Relaxed structures from a DFT study of Y on Ta's site in Ta (Im-3m)

They can include metastable forms and reference structures, such as a clean host or a free molecule. Learned potentials proposed many of the starting structures, and made any amorphous part.

A periodic cell (Ta215Y), relaxed in r2SCAN:
216
Lattice="-9.9163 9.9163 9.9163 9.9163 -9.9163 9.9163 9.9163 9.9163 -9.9163" pbc="T T T"
Ta 8.197 8.197 -8.197
Ta 6.593 6.593 -6.593
Ta 9.916 6.601 -6.601
Ta 6.601 9.916 -6.601
Ta 4.958 4.958 -4.958
Ta 8.269 4.953 -4.953
Ta 11.564 4.953 -4.953
Ta 4.953 8.269 -4.953
Ta 8.261 8.261 -4.951
Ta 4.953 11.564 -4.953
Ta 3.323 3.323 -3.323
Ta 6.614 3.304 -3.304
Ta 9.916 3.301 -3.301
Ta 13.219 3.304 -3.304
Ta 3.304 6.614 -3.304
Ta 6.612 6.612 -3.302
Ta 9.916 6.608 -3.3
Ta 3.301 9.916 -3.301
Ta 6.608 9.916 -3.3
Ta 3.304 13.219 -3.304
Ta 1.72 1.72 -1.72
Ta 4.966 1.656 -1.656
Ta 8.261 1.651 -1.651
Ta 11.572 1.651 -1.651
Ta 14.867 1.656 -1.656
Ta 1.656 4.966 -1.656
Ta 8.266 4.958 -1.651
Ta 11.567 4.958 -1.651
Ta 1.651 8.261 -1.651
Ta 4.958 8.266 -1.651
Ta 8.265 8.265 -1.655
Ta 1.651 11.572 -1.651
Ta 4.958 11.567 -1.651
Ta 1.656 14.867 -1.656
Ta 4.964 4.964 -1.648
Y 0 0 0
Ta 3.33 0 0
Ta 6.616 0 0
Ta 9.916 0 0
Ta 13.216 0 0
Ta 16.502 0 0
Ta 0 3.33 0
Ta 3.316 3.316 0
Ta 6.617 3.308 0
Ta 9.916 3.305 0
Ta 13.216 3.308 0
Ta 0 6.616 0
Ta 3.308 6.617 0
Ta 6.615 6.615 0
Ta 9.916 6.612 0
Ta 0 9.916 0
Ta 3.305 9.916 0
Ta 6.612 9.916 0
Ta 0 13.216 0
Ta 3.308 13.216 0
Ta 0 16.502 0
Ta 4.964 4.964 1.648
Ta 1.72 -1.72 1.72
Ta 4.966 -1.656 1.656
Ta 8.261 -1.651 1.651
Ta 11.572 -1.651 1.651
Ta 14.867 -1.656 1.656
Ta -1.72 1.72 1.72
Ta 1.72 1.72 1.72
Ta 4.966 1.656 1.656
Ta 8.261 1.651 1.651
Ta 11.572 1.651 1.651
Ta 14.867 1.656 1.656
Ta -1.656 4.966 1.656
Ta 1.656 4.966 1.656
Ta 8.266 4.958 1.651
Ta 11.567 4.958 1.651
Ta -1.651 8.261 1.651
Ta 1.651 8.261 1.651
Ta 4.958 8.266 1.651
Ta 8.265 8.265 1.655
Ta -1.651 11.572 1.651
Ta 1.651 11.572 1.651
Ta 4.958 11.567 1.651
Ta -1.656 14.867 1.656
Ta 1.656 14.867 1.656
Ta 3.323 -3.323 3.323
Ta 6.614 -3.304 3.304
Ta 9.916 -3.301 3.301
Ta 13.219 -3.304 3.304
Ta 0 0 3.33
Ta 3.316 0 3.316
Ta 6.617 0 3.308
Ta 9.916 0 3.305
Ta 13.216 0 3.308
Ta -3.323 3.323 3.323
Ta 0 3.316 3.316
Ta 3.323 3.323 3.323
Ta 6.614 3.304 3.304
Ta 9.916 3.301 3.301
Ta 13.219 3.304 3.304
Ta -3.304 6.614 3.304
Ta 0 6.617 3.308
Ta 3.304 6.614 3.304
Ta 6.612 6.612 3.302
Ta 9.916 6.608 3.3
Ta -3.301 9.916 3.301
Ta 0 9.916 3.305
Ta 3.301 9.916 3.301
Ta 6.608 9.916 3.3
Ta -3.304 13.219 3.304
Ta 0 13.216 3.308
Ta 3.304 13.219 3.304
Ta 4.958 -4.958 4.958
Ta 8.269 -4.953 4.953
Ta 11.564 -4.953 4.953
Ta 1.656 -1.656 4.966
Ta 8.266 -1.651 4.958
Ta 11.567 -1.651 4.958
Ta 4.964 -1.648 4.964
Ta 4.964 1.648 4.964
Ta -1.656 1.656 4.966
Ta 1.656 1.656 4.966
Ta 8.266 1.651 4.958
Ta 11.567 1.651 4.958
Ta -4.958 4.958 4.958
Ta -1.648 4.964 4.964
Ta 1.648 4.964 4.964
Ta 4.958 4.958 4.958
Ta 8.269 4.953 4.953
Ta 11.564 4.953 4.953
Ta -4.953 8.269 4.953
Ta -1.651 8.266 4.958
Ta 1.651 8.266 4.958
Ta 4.953 8.269 4.953
Ta 8.261 8.261 4.951
Ta -4.953 11.564 4.953
Ta -1.651 11.567 4.958
Ta 1.651 11.567 4.958
Ta 4.953 11.564 4.953
Ta 6.593 -6.593 6.593
Ta 9.916 -6.601 6.601
Ta 3.304 -3.304 6.614
Ta 6.612 -3.302 6.612
Ta 9.916 -3.3 6.608
Ta 0 0 6.616
Ta 3.308 0 6.617
Ta 6.615 0 6.615
Ta 9.916 0 6.612
Ta -3.304 3.304 6.614
Ta 0 3.308 6.617
Ta 3.304 3.304 6.614
Ta 6.612 3.302 6.612
Ta 9.916 3.3 6.608
Ta -6.593 6.593 6.593
Ta -3.302 6.612 6.612
Ta 0 6.615 6.615
Ta 3.302 6.612 6.612
Ta 6.593 6.593 6.593
Ta 9.916 6.601 6.601
Ta -6.601 9.916 6.601
Ta -3.3 9.916 6.608
Ta 0 9.916 6.612
Ta 3.3 9.916 6.608
Ta 6.601 9.916 6.601
Ta 8.197 -8.197 8.197
Ta -8.197 8.197 8.197
Ta 8.197 8.197 8.197
Ta 4.953 -4.953 8.269
Ta 8.261 -4.951 8.261
Ta 1.651 -1.651 8.261
Ta 4.958 -1.651 8.266
Ta 8.265 -1.655 8.265
Ta -1.651 1.651 8.261
Ta 1.651 1.651 8.261
Ta 4.958 1.651 8.266
Ta 8.265 1.655 8.265
Ta -4.953 4.953 8.269
Ta -1.651 4.958 8.266
Ta 1.651 4.958 8.266
Ta 4.953 4.953 8.269
Ta 8.261 4.951 8.261
Ta -4.951 8.261 8.261
Ta -1.655 8.265 8.265
Ta 1.655 8.265 8.265
Ta 4.951 8.261 8.261
Ta 6.601 -6.601 9.916
Ta 3.301 -3.301 9.916
Ta 6.608 -3.3 9.916
Ta 0 0 9.916
Ta 3.305 0 9.916
Ta 6.612 0 9.916
Ta -3.301 3.301 9.916
Ta 0 3.305 9.916
Ta 3.301 3.301 9.916
Ta 6.608 3.3 9.916
Ta -6.601 6.601 9.916
Ta -3.3 6.608 9.916
Ta 0 6.612 9.916
Ta 3.3 6.608 9.916
Ta 6.601 6.601 9.916
Ta 4.953 -4.953 11.564
Ta 1.651 -1.651 11.572
Ta 4.958 -1.651 11.567
Ta -1.651 1.651 11.572
Ta 1.651 1.651 11.572
Ta 4.958 1.651 11.567
Ta -4.953 4.953 11.564
Ta -1.651 4.958 11.567
Ta 1.651 4.958 11.567
Ta 4.953 4.953 11.564
Ta 3.304 -3.304 13.219
Ta 0 0 13.216
Ta 3.308 0 13.216
Ta -3.304 3.304 13.219
Ta 0 3.308 13.216
Ta 3.304 3.304 13.219
Ta 1.656 -1.656 14.867
Ta -1.656 1.656 14.867
Ta 1.656 1.656 14.867
Ta 0 0 16.502
